Relaxed point defects in MnCo2B (Pnma)

Each is one defect in a periodic cell, named by the atoms that it adds and removes. Nearby atoms may have rearranged, and its site needn't be the most stable one. Unless it was free, the lattice is the bulk crystal's, which may come from another functional.

One interstitial H atom (B16Co32HMn16, net moment 93.8 μB), relaxed in r2SCAN with the lattice free:
65
Lattice="-0.0017 0.0071 -8.9332 -5.3295 -6.5621 -4.4625 -0.0032 13.1283 8.9228" pbc="T T T"
Co -3.574 -2.913 -9.621
Mn -5.214 -4.904 -9.473
B -2.043 -1.593 -9.277
Co -1.71 0.363 -8.261
Co -4.375 -3.615 -7.391
Co -4.376 0.358 -7.39
Mn -2.745 -1.629 -7.232
B -0.584 1.656 -7.075
B -4.717 -1.631 -6.351
Mn -2.557 1.657 -6.186
Co -0.923 -0.336 -6.033
Co -0.921 3.641 -6.041
Co -3.596 -2.927 -5.163
Co -3.594 -0.332 -5.161
Co -3.599 3.639 -5.158
Mn -5.227 -4.913 -5.006
Mn -5.226 1.654 -5.009
B -2.056 -1.629 -4.852
B -2.056 4.935 -4.848
B -3.256 1.653 -4.12
Mn -0.08 4.93 -3.96
Co -1.706 0.37 -3.811
Co -1.716 2.949 -3.806
Co -1.716 6.918 -3.811
Co -4.362 -3.631 -2.929
Co -4.384 0.363 -2.923
Co -4.378 2.946 -2.922
Co -4.383 6.92 -2.927
Mn -2.763 -1.555 -2.802
Mn -2.748 4.938 -2.776
B -0.587 1.654 -2.612
B -0.586 8.201 -2.621
B -4.721 -1.617 -1.874
B -4.72 4.93 -1.883
Mn -2.559 1.646 -1.719
Mn -2.544 8.138 -1.693
Co -0.924 -0.336 -1.568
Co -0.928 3.638 -1.573
Co -0.922 6.22 -1.572
Co -0.945 10.214 -1.566
Co -3.59 -0.334 -0.684
Co -3.59 3.635 -0.689
Co -3.6 6.213 -0.684
Mn -5.227 1.654 -0.535
B -2.051 4.931 -0.375
B -3.251 1.649 0.353
B -3.251 8.213 0.357
Mn -0.08 4.93 0.514
Mn -0.08 11.497 0.511
Co -1.708 2.945 0.663
Co -1.713 6.916 0.667
Co -1.711 9.511 0.668
Co -4.386 2.943 1.546
Co -4.383 6.92 1.539
Mn -2.749 4.927 1.691
B -0.589 8.215 1.856
B -4.723 4.928 2.58
Mn -2.562 8.213 2.737
Co -0.931 6.226 2.895
Co -0.931 10.199 2.896
Co -3.596 6.22 3.766
B -3.264 8.177 4.782
Mn -0.093 11.488 4.978
Co -1.733 9.497 5.126
H -2.654 9.852 6.681
